Relaxed point defects in Al2GeO5 (P-1)

Each is one defect in a periodic cell, named by the atoms that it adds and removes. Nearby atoms may have rearranged, and its site needn't be the most stable one. Unless it was free, the lattice is the bulk crystal's, which may come from another functional.

Al in place of one O atom (Al25Ge12O59, charge +1), loosely relaxed in r2SCAN:
96
Lattice="5.6185 -2.2644 -7.7053 7.0455 7.1237 -0.0016 4.2593 -4.8623 7.7021" pbc="T T T"
O 6.419 -2.647 -6.476
O 7.758 1.612 -5.937
O 10.527 1.819 -5.587
Al 9.231 0.437 -5.443
Al 6.322 0.521 -5.436
Ge 10.558 3.551 -5.137
O 4.962 -0.673 -4.854
Al 6.29 -2.139 -4.729
O 12 3.86 -4.164
O 7.732 -3.237 -4.144
O 9.227 4.145 -4.124
O 9.083 0.529 -3.599
Ge 7.867 2.343 -3.573
O 6.427 0.775 -3.493
O 11.984 0.986 -3.53
Al 10.686 -0.211 -3.042
Al 4.861 -0.15 -3.041
O 11.854 -1.68 -2.854
O 6.413 -1.657 -2.82
Al 7.712 -0.282 -2.741
Ge 13.419 1.293 -2.578
O 9.151 -1.636 -2.45
O 3.711 -1.54 -2.441
Al 4.934 -2.956 -2.252
Al 7.779 -3.004 -2.279
Al 10.584 -2.974 -2.316
Al 9.166 4.484 -2.267
O 13.394 2.998 -2.041
O 9.182 -4.121 -1.909
O 10.524 3.105 -1.924
O 7.799 3.256 -1.919
O 10.512 0.29 -1.268
O 4.87 0.351 -1.262
O 7.892 0.208 -1.057
O 13.509 0.388 -1.057
O 2.256 0.415 -1.047
Al 14.836 -0.956 -0.681
Al 3.627 -0.933 -0.656
O 13.422 -2.195 -0.568
Al 9.227 -1.034 -0.622
Ge 10.496 1.937 -0.576
Ge 4.943 1.98 -0.558
Ge 9.135 -5.2 -0.486
O 7.817 -2.343 -0.514
O 10.587 -2.261 -0.515
O 4.985 -2.218 -0.49
O 9.236 4.995 -0.518
O 6.324 4.936 -0.414
O 6.361 2.211 0.439
O 11.937 2.187 0.425
O 7.732 -4.96 0.548
O 10.572 -4.969 0.483
Ge 6.42 -2.008 0.501
Ge 12.02 -2.014 0.477
O 3.546 2.142 0.529
O 9.135 2.131 0.514
Ge 7.81 5.115 0.504
Al 7.709 0.919 0.593
Al 2.085 0.941 0.716
Al 13.315 0.959 0.667
O 9.081 -0.47 1.085
O 3.433 -0.398 1.077
O 14.679 -0.405 1.056
O 6.446 -0.382 1.21
O 12.075 -0.403 1.254
O 6.376 -3.106 1.891
O 7.799 3.999 1.881
O 10.537 4.057 2.001
O 9.188 -3.105 2.105
Al 6.377 2.899 2.245
Al 11.965 2.945 2.244
Al 7.736 -4.369 2.313
Al 9.162 2.71 2.292
O 7.654 1.528 2.423
O 13.238 1.586 2.424
Ge 3.502 -1.38 2.554
Ge 9.142 -1.387 2.586
O 5.111 1.624 2.775
O 10.672 1.672 2.817
Al 6.335 0.17 2.969
Al 11.947 0.289 2.998
O 4.937 -1.001 3.497
O 10.586 -0.954 3.53
O 7.753 -0.929 3.559
O 7.747 -3.937 4.127
O 9.186 3.175 4.122
O 4.937 -3.831 4.185
Al 10.623 2.104 4.681
O 11.9 0.7 4.858
Ge 6.37 -3.514 5.149
O 9.301 0.722 5.25
Al 7.785 -0.509 5.365
Al 10.608 -0.572 5.519
O 6.404 -1.813 5.66
O 9.185 -1.747 5.778
O 10.503 2.591 6.468

Al in place of one O atom (Al25Ge12O59, charge +3), loosely relaxed in r2SCAN:
96
Lattice="5.6185 -2.2644 -7.7053 7.0455 7.1237 -0.0016 4.2593 -4.8623 7.7021" pbc="T T T"
O 6.361 -2.636 -6.47
O 10.477 1.771 -5.668
O 7.549 -0.619 -5.385
Al 9.168 0.47 -5.364
Al 6.312 0.755 -5.169
Ge 10.451 3.474 -5.127
O 5.057 -0.586 -4.854
Al 6.196 -2.122 -4.68
O 7.714 -3.134 -4.175
O 11.902 3.831 -4.212
O 9.065 3.926 -4.143
O 9.132 0.907 -3.573
O 11.961 0.953 -3.489
O 6.347 1.003 -3.397
Al 4.959 -0.254 -2.968
Al 10.597 -0.203 -3.004
O 11.85 -1.711 -2.868
O 6.206 -1.703 -2.844
Al 10.491 -2.948 -2.464
O 3.626 -1.598 -2.452
O 9.286 -1.558 -2.473
Ge 13.41 1.306 -2.543
Ge 7.817 1.378 -2.502
Al 4.906 -2.99 -2.276
Al 7.716 -2.829 -2.324
Al 9.138 4.343 -2.305
O 13.391 3.011 -2.056
O 7.747 3.069 -1.999
O 9.132 -4.034 -1.93
O 10.502 3.045 -1.885
O 4.834 0.313 -1.212
O 10.522 0.274 -1.185
O 2.229 0.374 -1.018
O 7.89 0.403 -1.037
O 13.474 0.356 -1.018
Al 3.591 -1.047 -0.676
Al 9.139 -0.99 -0.719
Al 14.9 -0.913 -0.677
O 7.766 -2.212 -0.575
Ge 4.931 1.955 -0.574
O 10.653 -2.361 -0.467
O 4.948 -2.258 -0.473
O 13.234 -2.319 -0.541
Ge 10.556 1.945 -0.478
O 9.163 4.923 -0.527
Ge 9.375 -5.116 -0.448
O 6.301 4.896 -0.446
Al 11.867 -3.884 -0.178
O 3.398 2.197 0.431
Ge 6.385 -2.003 0.502
Ge 11.966 -1.563 0.456
O 6.297 2.2 0.475
O 12.014 2.275 0.451
Ge 7.754 5.086 0.513
O 7.875 -4.963 0.564
O 9.156 2.141 0.577
Al 7.713 0.948 0.696
Al 13.429 1.077 0.687
Al 2.123 0.7 0.764
O 9.057 -0.466 1.032
O 14.543 -0.484 1.049
O 3.441 -0.464 1.071
O 6.432 -0.364 1.2
O 11.964 -0.096 1.281
O 11.921 -3.129 1.581
O 6.407 -3.099 1.898
O 7.765 4.002 1.911
O 10.532 4.033 2.036
O 9.181 -3.057 2.079
Al 7.786 -4.353 2.323
Al 9.161 2.725 2.348
Al 6.331 2.918 2.308
Al 11.996 2.938 2.278
O 7.606 1.535 2.463
O 13.31 1.597 2.481
Ge 3.466 -1.423 2.581
Ge 9.132 -1.34 2.569
O 4.996 1.639 2.815
O 10.691 1.678 2.874
Al 6.292 0.175 2.952
Al 11.946 0.269 3.087
O 4.943 -1.037 3.448
O 10.577 -0.99 3.511
O 7.723 -0.938 3.548
O 7.819 -3.96 4.168
O 4.954 -3.839 4.206
O 9.172 3.169 4.155
Al 10.623 2.12 4.723
O 11.887 0.621 4.913
Ge 6.406 -3.63 5.133
Al 7.797 -0.403 5.287
O 9.276 0.719 5.275
Al 10.583 -0.651 5.427
O 6.342 -1.874 5.738
O 9.109 -1.735 5.805
O 10.504 2.642 6.485

Al in place of one O atom (Al25Ge12O59, charge +5), loosely relaxed in r2SCAN:
96
Lattice="5.6185 -2.2644 -7.7053 7.0455 7.1237 -0.0016 4.2593 -4.8623 7.7021" pbc="T T T"
O 6.439 -2.497 -6.556
O 7.801 1.762 -5.8
O 10.6 1.811 -5.606
Al 6.339 0.717 -5.361
Al 9.224 0.573 -5.349
O 7.648 -0.671 -5.142
Ge 10.567 3.517 -5.136
O 5.026 -0.6 -4.853
Al 6.274 -2.093 -4.757
O 9.139 3.947 -4.154
O 7.682 -3.199 -4.148
O 11.973 3.934 -4.14
O 9.149 0.807 -3.513
O 6.368 0.982 -3.441
O 11.976 1.016 -3.383
Al 10.646 -0.202 -2.976
Al 4.908 -0.104 -3.038
O 11.822 -1.695 -2.84
O 6.424 -1.52 -2.82
Ge 7.722 0.034 -2.779
O 9.162 -1.539 -2.466
Ge 13.442 1.368 -2.508
Al 9.348 4.537 -2.481
O 3.729 -1.498 -2.421
Al 10.554 -2.972 -2.322
Al 7.77 -2.897 -2.299
Al 4.957 -2.945 -2.246
O 6.362 -4.055 -2.007
O 9.148 -4.109 -1.909
O 10.48 3.154 -1.903
O 10.507 0.294 -1.2
O 4.802 0.404 -1.241
O 2.102 0.319 -1.047
O 7.901 0.261 -1.034
O 13.597 0.415 -1.035
Al 14.717 -1.022 -0.669
O 13.387 -2.242 -0.578
Al 3.739 -0.963 -0.612
Al 9.238 -1.031 -0.6
Ge 10.516 1.945 -0.583
Ge 4.942 2.028 -0.566
O 8.99 4.879 -0.628
O 7.818 -2.293 -0.512
O 10.57 -2.276 -0.509
O 4.995 -2.244 -0.478
O 6.501 4.869 -0.532
Ge 7.742 6.266 -0.492
Ge 9.19 -5.067 -0.419
O 6.537 2.311 0.186
Al 7.777 3.707 0.238
O 11.925 2.183 0.438
O 9.034 2.293 0.41
O 10.655 -4.857 0.499
Ge 6.427 -2.037 0.535
Ge 11.996 -2.026 0.497
O 7.757 -4.972 0.566
O 3.608 2.189 0.572
Al 7.691 0.844 0.676
Al 13.336 0.947 0.683
Al 2.189 1.047 0.804
O 14.711 -0.451 1.041
O 3.389 -0.431 1.051
O 9.065 -0.402 1.095
O 6.389 -0.375 1.203
O 12.072 -0.388 1.187
O 6.369 -3.139 1.915
O 7.786 3.956 1.944
O 10.521 4.025 2.014
O 9.146 -3.058 2.07
Al 11.958 2.902 2.237
Al 7.754 -4.384 2.327
O 7.615 1.525 2.423
O 13.236 1.526 2.449
Al 9.138 2.745 2.381
Al 6.4 2.97 2.519
Ge 3.431 -1.407 2.555
Ge 9.108 -1.366 2.583
O 10.638 1.625 2.834
O 5.098 1.682 2.832
Al 11.944 0.155 2.924
Al 6.255 0.164 2.98
O 4.876 -1.013 3.499
O 10.588 -1.005 3.505
O 7.721 -0.918 3.564
O 7.747 -3.939 4.14
O 4.921 -3.93 4.197
O 9.19 3.226 4.178
Al 10.545 2.123 4.624
O 11.921 0.509 4.936
Ge 6.353 -3.497 5.084
Al 10.425 -0.561 5.248
O 9.279 0.796 5.244
Al 7.681 -0.513 5.356
O 6.368 -1.85 5.684
O 9.161 -1.714 5.762
O 10.673 2.54 6.54

Al in place of one O atom (Al25Ge12O59, charge -1), loosely relaxed in r2SCAN:
96
Lattice="5.6185 -2.2644 -7.7053 7.0455 7.1237 -0.0016 4.2593 -4.8623 7.7021" pbc="T T T"
O 6.363 -2.534 -6.516
O 10.585 1.806 -5.645
Al 9.218 0.509 -5.221
Al 6.481 0.717 -5.185
Ge 10.506 3.512 -5.156
O 7.672 -0.773 -5.101
O 7.934 1.786 -5.102
O 5.062 -0.567 -4.856
Al 6.227 -2.052 -4.717
O 7.604 -3.215 -4.251
O 11.936 3.879 -4.212
O 9.172 4.017 -4.128
O 12.042 0.951 -3.512
O 9.38 0.916 -3.403
O 6.316 0.959 -3.336
Al 4.951 -0.203 -2.961
Al 10.706 -0.233 -2.969
O 6.182 -1.677 -2.844
O 9.202 -1.517 -2.618
Ge 7.873 1.38 -2.629
Ge 13.469 1.365 -2.58
Al 10.384 -2.945 -2.507
Al 7.671 -2.756 -2.427
O 3.625 -1.548 -2.44
O 8.918 -4.073 -2.297
Al 4.892 -2.941 -2.289
Al 9.142 4.368 -2.316
O 6.304 -4.067 -2.07
O 7.775 3.071 -2.072
O 10.521 3.08 -1.874
O 10.586 0.237 -1.171
O 4.822 0.347 -1.183
O 7.948 0.434 -1.091
O 13.519 0.443 -1.072
O 2.243 0.45 -0.989
Al 9.176 -1.035 -0.777
Ge 9.129 -5.117 -0.707
O 10.309 -2.471 -0.742
Al 3.553 -0.961 -0.662
Al 14.84 -0.956 -0.728
O 7.708 -2.189 -0.645
O 13.448 -2.107 -0.606
O 9.159 4.965 -0.551
O 4.909 -2.219 -0.461
Ge 10.583 1.906 -0.52
Ge 4.928 1.991 -0.492
O 6.342 4.905 -0.496
Al 11.06 -3.949 -0.115
O 6.39 2.223 0.446
O 7.761 -4.949 0.509
Ge 6.374 -1.98 0.474
O 9.192 2.142 0.539
O 12.007 2.243 0.454
Ge 7.758 5.195 0.495
Al 7.748 0.945 0.638
O 3.586 2.21 0.646
Ge 12.121 -1.985 0.739
Al 13.4 0.997 0.679
Al 2.151 0.979 0.831
O 9.029 -0.487 1.001
O 14.712 -0.418 1.039
O 3.382 -0.423 1.07
O 6.439 -0.343 1.184
O 12.147 -0.243 1.277
O 6.424 -3.074 1.874
O 7.809 4.034 1.854
O 10.566 4.049 2.02
O 9.233 -3.071 2.086
Al 7.829 -4.364 2.281
Al 9.194 2.74 2.289
Al 6.389 2.924 2.279
Al 12.029 2.94 2.268
O 7.669 1.537 2.425
Ge 9.145 -1.354 2.549
O 13.331 1.618 2.47
Ge 3.426 -1.391 2.56
O 5.1 1.657 2.833
O 10.719 1.67 2.813
Al 6.327 0.184 2.953
Al 11.987 0.23 3.016
O 4.932 -1.014 3.391
O 10.576 -0.958 3.484
O 7.731 -0.951 3.555
O 9.188 3.149 4.087
O 4.966 -3.863 4.194
O 7.795 -3.933 4.164
Al 10.613 2.053 4.657
O 6.228 0.532 4.821
O 11.903 0.615 4.862
Ge 6.393 -3.564 5.163
O 9.305 0.68 5.172
Al 10.584 -0.669 5.387
Al 7.768 -0.439 5.38
O 6.265 -1.843 5.787
O 9.127 -1.767 5.811
O 10.437 2.563 6.382

Al in place of one O atom (Al25Ge12O59, charge -3), loosely relaxed in r2SCAN:
96
Lattice="5.6185 -2.2644 -7.7053 7.0455 7.1237 -0.0016 4.2593 -4.8623 7.7021" pbc="T T T"
O 6.476 -2.559 -6.576
O 7.778 1.769 -5.85
O 10.536 1.789 -5.594
Al 6.33 0.658 -5.48
O 7.623 -0.692 -5.332
Al 9.134 0.484 -5.341
Ge 10.509 3.539 -5.206
O 5.006 -0.612 -4.982
Al 6.328 -2.05 -4.826
O 11.993 3.955 -4.372
O 7.769 -3.128 -4.23
O 9.115 3.996 -4.195
O 6.336 0.956 -3.645
O 9.075 0.768 -3.538
O 11.79 0.896 -3.3
Al 5.014 -0.142 -3.126
O 6.315 -1.624 -2.948
Al 10.489 -0.282 -2.938
O 11.83 -1.74 -2.826
Ge 13.41 1.416 -2.821
O 3.768 -1.418 -2.602
Al 5.018 -2.844 -2.443
Al 7.78 -2.773 -2.4
O 9.273 -1.643 -2.448
Ge 7.712 1.306 -2.442
Al 9.276 4.536 -2.397
Al 10.568 -2.983 -2.271
O 10.688 3.237 -2.258
O 6.402 -4.034 -2.187
O 9.142 -4.072 -1.953
O 4.946 0.419 -1.31
O 10.492 0.203 -1.178
O 13.551 0.504 -1.187
O 2.37 0.537 -1.123
Ge 10.302 2.044 -0.858
Al 3.688 -0.862 -0.777
Al 14.804 -0.853 -0.763
O 7.823 0.141 -0.823
O 9.329 5.211 -0.73
O 7.817 -2.347 -0.556
O 5.015 -2.159 -0.596
O 13.377 -2.122 -0.607
Al 9.208 -1.027 -0.619
Al 8.041 2.906 -0.587
Ge 9.123 -5.149 -0.544
O 10.557 -2.308 -0.456
Ge 4.949 2.017 -0.534
O 6.237 5.105 -0.478
O 11.792 2.203 0.308
O 10.583 -4.879 0.406
Ge 6.412 -2.017 0.441
O 6.446 2.223 0.414
O 7.71 -4.949 0.486
Ge 12.004 -1.971 0.475
Al 13.206 1.009 0.521
O 3.572 2.217 0.546
Ge 7.841 5.08 0.486
Al 2.099 0.984 0.612
Al 7.725 0.743 0.908
O 8.879 2.142 0.874
O 3.51 -0.355 0.998
O 14.564 -0.382 1
O 9.066 -0.532 1.179
O 11.994 -0.349 1.187
O 6.372 -0.453 1.299
O 6.335 -3.15 1.806
O 9.14 -3.086 1.991
O 10.506 4.069 1.996
Al 11.906 2.89 2.11
Al 7.735 -4.41 2.248
O 13.209 1.566 2.331
Ge 3.499 -1.347 2.472
Al 9.137 2.781 2.507
O 7.464 1.395 2.632
Al 6.318 2.892 2.55
Ge 9.18 -1.45 2.684
O 4.974 1.606 2.848
O 10.677 1.654 2.823
O 7.749 3.924 2.789
Al 11.93 0.202 2.958
Al 6.235 0.111 3.064
O 4.908 -1.069 3.501
O 7.742 -1.02 3.603
O 10.637 -1.026 3.578
O 7.806 -3.907 4.039
O 5.006 -3.853 4.129
O 9.376 3.157 4.28
Al 10.736 2.086 4.705
O 11.956 0.686 4.794
Ge 6.438 -3.467 5.051
O 9.311 0.721 5.181
Al 7.796 -0.464 5.362
Al 10.686 -0.555 5.534
O 6.408 -1.804 5.662
O 9.186 -1.707 5.816
O 10.603 2.619 6.476

Al in place of one O atom (Al25Ge12O59, charge +2, atomic moments summing to 0.9 μB), loosely relaxed in r2SCAN:
96
Lattice="5.6185 -2.2644 -7.7053 7.0455 7.1237 -0.0016 4.2593 -4.8623 7.7021" pbc="T T T"
O 6.366 -2.672 -6.477
O 7.697 1.582 -5.927
O 10.482 1.756 -5.661
O 7.519 -0.758 -5.317
Al 9.1 0.486 -5.349
Al 6.326 0.714 -5.172
Ge 10.448 3.466 -5.161
O 5.029 -0.593 -4.833
Al 6.22 -2.125 -4.688
O 11.9 3.826 -4.217
O 9.086 3.923 -4.154
O 7.701 -3.204 -4.147
O 9.121 0.884 -3.55
O 11.955 0.927 -3.475
O 6.328 0.98 -3.38
Al 4.942 -0.245 -2.964
Al 10.538 -0.219 -3.049
O 11.852 -1.72 -2.867
O 6.206 -1.713 -2.838
Ge 13.419 1.332 -2.578
O 3.623 -1.579 -2.455
Ge 7.797 1.352 -2.491
Al 10.492 -2.98 -2.369
O 9.277 -1.568 -2.449
Al 4.899 -2.967 -2.312
Al 7.71 -2.865 -2.312
Al 9.133 4.368 -2.346
O 7.766 3.049 -2.011
O 13.363 3.01 -2.048
O 9.115 -4.061 -1.895
O 10.502 3.076 -1.907
O 4.825 0.306 -1.195
O 10.414 0.379 -1.202
O 2.221 0.359 -1.017
O 7.847 0.374 -1.023
O 13.523 0.403 -1.018
Al 3.568 -1.035 -0.67
Al 9.084 -1.049 -0.685
Al 14.948 -0.98 -0.66
O 13.315 -2.25 -0.579
O 7.726 -2.244 -0.559
Ge 4.906 1.946 -0.551
O 4.917 -2.268 -0.473
O 10.656 -2.334 -0.469
Ge 11.94 -0.86 -0.453
Ge 10.527 2.065 -0.458
O 6.338 4.838 -0.461
O 9.169 4.898 -0.538
Ge 9.381 -5.156 -0.395
Al 12.06 -3.468 0.012
O 3.383 2.226 0.44
Ge 6.345 -2.022 0.513
O 6.287 2.181 0.484
O 12.002 2.255 0.472
Ge 7.772 5.064 0.52
O 7.846 -4.943 0.585
O 9.121 2.161 0.588
Al 2.085 0.753 0.744
Al 7.691 0.93 0.704
Al 13.48 1.046 0.768
O 9.032 -0.46 1.034
O 14.704 -0.441 1.049
O 3.419 -0.456 1.077
O 6.408 -0.384 1.214
O 12.128 -0.229 1.209
O 6.385 -3.099 1.919
O 7.76 3.982 1.925
O 10.535 4.032 2.045
O 9.173 -3.08 2.083
Al 7.784 -4.345 2.349
Al 6.311 2.899 2.302
Al 11.995 2.922 2.315
Al 9.156 2.714 2.359
Ge 9.152 -1.37 2.55
O 7.589 1.516 2.47
O 13.311 1.598 2.512
Ge 3.467 -1.413 2.588
O 4.975 1.628 2.819
O 10.691 1.659 2.86
Al 6.286 0.146 2.969
Al 11.937 0.183 2.982
O 4.931 -1.042 3.494
O 7.737 -0.957 3.542
O 10.578 -1.008 3.501
O 7.802 -3.931 4.196
O 4.958 -3.841 4.231
O 9.178 3.149 4.151
Al 10.645 2.084 4.727
O 11.895 0.591 4.868
Ge 6.398 -3.572 5.178
Al 7.835 -0.462 5.291
O 9.306 0.694 5.259
Al 10.605 -0.678 5.402
O 6.368 -1.836 5.836
O 9.14 -1.773 5.797
O 10.496 2.605 6.478

Al in place of one O atom (Al25Ge12O59, charge +4, atomic moments summing to 0.7 μB), relaxed in r2SCAN:
96
Lattice="5.6185 -2.2644 -7.7053 7.0455 7.1237 -0.0016 4.2593 -4.8623 7.7021" pbc="T T T"
O 6.387 -2.657 -6.49
O 7.677 1.584 -5.947
O 10.466 1.764 -5.695
O 7.504 -0.745 -5.336
Al 9.101 0.5 -5.348
Ge 10.444 3.469 -5.162
Al 6.32 0.734 -5.139
O 5.017 -0.582 -4.842
Al 6.204 -2.122 -4.705
O 7.72 -3.184 -4.154
O 11.9 3.821 -4.228
O 9.071 3.912 -4.166
O 9.124 0.888 -3.548
O 11.915 0.946 -3.521
O 6.322 0.978 -3.359
Al 10.526 -0.218 -3.09
Al 4.93 -0.258 -2.959
O 6.202 -1.716 -2.848
O 11.874 -1.655 -2.781
Ge 13.371 1.335 -2.634
O 3.622 -1.6 -2.455
Ge 7.799 1.365 -2.494
Al 10.522 -2.949 -2.37
O 9.289 -1.561 -2.443
Al 4.899 -2.988 -2.316
Al 7.689 -2.803 -2.342
Al 9.129 4.365 -2.349
O 13.386 2.994 -2.052
O 7.766 3.052 -2.006
O 9.127 -4.028 -1.905
O 10.505 3.029 -1.917
O 4.82 0.285 -1.19
O 10.611 0.284 -1.172
O 13.347 0.341 -1.045
O 2.195 0.38 -0.969
O 7.949 0.39 -1.031
Al 3.588 -1.074 -0.665
Al 9.085 -1.06 -0.675
O 7.736 -2.256 -0.564
O 13.279 -2.153 -0.592
Al 14.939 -1.026 -0.638
Ge 4.92 1.927 -0.561
Ge 9.165 -5.154 -0.509
O 4.936 -2.301 -0.482
O 10.744 -2.24 -0.476
Ge 11.943 -0.828 -0.481
O 6.345 4.845 -0.452
O 9.182 4.89 -0.537
Ge 10.561 2.072 -0.44
Al 12.152 -3.443 0.016
O 3.407 2.231 0.447
Ge 6.352 -2.038 0.518
O 6.305 2.173 0.462
O 12.023 2.259 0.489
Ge 7.789 5.068 0.521
O 7.781 -4.928 0.571
O 9.146 2.145 0.579
Al 7.709 0.925 0.698
Al 2.188 0.695 0.801
Al 13.436 1.032 0.799
O 9.047 -0.464 1.033
O 14.674 -0.424 1.039
O 3.484 -0.493 1.093
O 6.425 -0.392 1.199
O 12.088 -0.238 1.169
O 6.386 -3.101 1.938
O 7.768 3.98 1.918
O 9.163 -3.086 2.074
O 10.546 4.024 2.071
Al 6.308 2.904 2.262
Al 11.998 2.921 2.34
Al 7.767 -4.338 2.385
Al 9.156 2.715 2.354
Ge 9.138 -1.373 2.548
O 7.59 1.52 2.462
O 13.304 1.582 2.528
Ge 3.5 -1.429 2.622
O 4.972 1.619 2.8
Al 6.297 0.164 2.944
O 10.688 1.65 2.859
Al 11.917 0.166 2.989
O 4.965 -1.021 3.524
O 10.563 -1.021 3.506
O 7.721 -0.944 3.543
O 7.79 -3.928 4.222
O 9.164 3.135 4.163
O 4.944 -3.841 4.268
Al 10.634 2.051 4.704
O 11.886 0.59 4.876
Ge 6.389 -3.576 5.213
Al 7.857 -0.446 5.266
O 9.308 0.698 5.269
Al 10.609 -0.685 5.411
O 9.118 -1.748 5.824
O 6.34 -1.827 5.895
O 10.409 2.615 6.47

Al in place of one O atom (Al25Ge12O59, charge -2, atomic moments summing to 0.6 μB), loosely relaxed in r2SCAN:
96
Lattice="5.6185 -2.2644 -7.7053 7.0455 7.1237 -0.0016 4.2593 -4.8623 7.7021" pbc="T T T"
O 6.469 -2.584 -6.578
O 7.779 1.767 -5.849
O 10.548 1.78 -5.609
Al 6.337 0.66 -5.473
O 7.624 -0.699 -5.326
Al 9.137 0.485 -5.342
Ge 10.527 3.522 -5.222
O 5.024 -0.602 -4.969
Al 6.329 -2.051 -4.818
O 10.582 -0.646 -4.847
O 11.995 3.955 -4.373
O 7.763 -3.13 -4.222
O 9.121 3.985 -4.221
O 6.365 0.972 -3.612
O 9.086 0.814 -3.534
O 11.814 0.902 -3.304
Al 5.04 -0.133 -3.111
O 6.313 -1.625 -2.941
Al 10.497 -0.265 -2.94
O 11.82 -1.736 -2.818
Ge 13.42 1.407 -2.786
O 3.781 -1.407 -2.619
O 9.265 -1.615 -2.452
Ge 7.744 1.449 -2.49
Al 9.363 4.589 -2.493
Al 5.032 -2.857 -2.449
Al 7.776 -2.757 -2.396
Al 10.555 -2.97 -2.26
O 10.682 3.236 -2.284
O 6.407 -4.038 -2.175
O 9.13 -4.055 -1.935
O 4.948 0.403 -1.292
O 10.484 0.254 -1.191
O 13.554 0.493 -1.173
O 2.364 0.51 -1.117
O 7.852 0.317 -0.891
Al 3.669 -0.884 -0.777
Al 14.803 -0.875 -0.767
Ge 10.357 2.083 -0.834
O 9.298 5.151 -0.795
O 4.983 -2.187 -0.595
O 7.782 -2.249 -0.579
O 13.377 -2.137 -0.605
Al 9.191 -0.971 -0.65
Ge 9.129 -5.155 -0.542
O 10.542 -2.274 -0.458
Ge 4.951 2.005 -0.525
O 6.254 5.062 -0.525
Al 8.102 2.899 -0.432
O 11.823 2.211 0.326
O 10.588 -4.889 0.408
Ge 6.378 -2.028 0.446
O 6.456 2.231 0.414
O 7.717 -4.944 0.489
Ge 11.998 -1.975 0.471
Al 13.226 1.002 0.535
Ge 7.83 5.093 0.458
Al 2.102 0.977 0.617
O 3.579 2.198 0.553
Al 7.702 0.739 0.921
O 8.905 2.089 0.937
O 3.475 -0.397 0.991
O 14.589 -0.397 0.989
O 9.026 -0.533 1.149
O 11.999 -0.35 1.181
O 6.346 -0.448 1.277
O 6.34 -3.149 1.819
O 9.144 -3.092 1.988
O 10.515 4.052 2.011
Al 11.921 2.882 2.138
Al 7.747 -4.412 2.257
O 13.222 1.553 2.345
Ge 3.488 -1.362 2.485
Al 9.143 2.779 2.535
O 7.438 1.38 2.641
Al 6.33 2.894 2.563
Ge 9.14 -1.452 2.656
O 7.761 3.93 2.723
Al 11.917 0.183 2.942
O 10.691 1.642 2.852
Al 6.212 0.111 3.065
O 4.897 -1.072 3.507
O 7.719 -1.027 3.596
O 10.603 -1.036 3.553
O 7.821 -3.903 4.051
O 5.021 -3.887 4.154
O 9.374 3.151 4.294
Al 10.743 2.072 4.718
O 11.944 0.587 4.812
Ge 6.452 -3.467 5.064
O 9.288 0.713 5.171
Al 7.763 -0.473 5.36
Al 10.596 -0.581 5.472
O 6.393 -1.806 5.673
O 9.167 -1.732 5.81
O 10.603 2.603 6.482

Ge in place of one O atom (Al24Ge13O59, charge +2), loosely relaxed in r2SCAN:
96
Lattice="5.6185 -2.2644 -7.7053 7.0455 7.1237 -0.0016 4.2593 -4.8623 7.7021" pbc="T T T"
O 6.425 -2.526 -6.517
O 10.549 1.813 -5.651
O 7.826 1.856 -5.694
Al 9.214 0.533 -5.331
O 7.607 -0.628 -5.235
Al 6.403 0.788 -5.103
Ge 10.49 3.513 -5.136
O 5.072 -0.543 -4.875
Al 6.226 -2.049 -4.729
O 7.691 -3.104 -4.229
O 11.938 3.893 -4.228
O 9.109 3.949 -4.136
O 9.189 0.924 -3.519
O 11.974 0.983 -3.503
O 6.345 1.022 -3.338
Al 4.957 -0.213 -2.959
Al 10.632 -0.187 -2.987
O 6.206 -1.657 -2.857
O 11.853 -1.729 -2.845
Ge 13.414 1.337 -2.577
Al 10.466 -2.939 -2.529
O 3.633 -1.564 -2.454
O 9.3 -1.54 -2.46
Ge 7.846 1.376 -2.48
Al 7.678 -2.724 -2.395
Al 4.909 -2.96 -2.3
Al 9.137 4.364 -2.315
O 8.984 -4 -2.197
O 6.344 -4.078 -2.085
O 7.767 3.073 -2.002
O 10.516 3.074 -1.89
O 4.841 0.324 -1.201
O 10.52 0.286 -1.19
O 13.48 0.399 -1.063
O 7.903 0.384 -1.026
O 2.246 0.454 -0.982
Ge 8.958 -5.11 -0.739
Al 3.605 -1.027 -0.671
Al 9.182 -0.989 -0.69
Al 14.829 -0.965 -0.696
O 7.782 -2.222 -0.585
O 4.965 -2.255 -0.485
O 13.379 -2.199 -0.547
Ge 10.551 1.949 -0.502
Ge 4.959 1.958 -0.504
O 6.327 4.927 -0.459
O 9.169 4.962 -0.549
O 10.619 -2.386 -0.392
Ge 11.031 -4.289 -0.15
O 7.709 -4.951 0.516
Ge 6.397 -1.999 0.5
O 6.391 2.222 0.464
O 11.984 2.231 0.464
Ge 7.772 5.179 0.504
Ge 12.085 -1.892 0.593
O 3.631 2.123 0.643
O 9.159 2.15 0.555
Al 7.733 0.947 0.698
Al 13.341 0.984 0.678
Al 2.303 0.834 0.843
O 14.613 -0.436 1.046
O 3.471 -0.501 1.073
O 9.047 -0.464 1.057
O 6.449 -0.362 1.206
O 12.008 -0.28 1.241
O 6.41 -3.107 1.894
O 7.798 4.05 1.885
O 10.549 4.015 2.035
O 9.225 -3.072 2.061
Al 7.789 -4.373 2.297
Al 9.168 2.734 2.315
Al 6.368 2.938 2.288
Al 12.001 2.907 2.272
O 7.638 1.543 2.467
O 13.291 1.561 2.465
Ge 3.457 -1.441 2.581
Ge 9.123 -1.352 2.585
O 10.683 1.637 2.832
O 5.059 1.662 2.862
Al 6.314 0.192 2.963
Al 11.941 0.204 3.037
O 4.948 -1.026 3.409
O 10.568 -1.013 3.522
O 7.711 -0.968 3.579
O 9.171 3.159 4.12
O 4.94 -3.887 4.198
O 7.802 -3.949 4.152
Al 10.588 2.039 4.664
O 11.879 0.601 4.881
Ge 6.387 -3.635 5.13
O 9.273 0.674 5.232
Al 10.578 -0.675 5.432
Al 7.777 -0.451 5.362
O 6.202 -1.89 5.754
O 9.109 -1.765 5.835
O 10.422 2.586 6.404
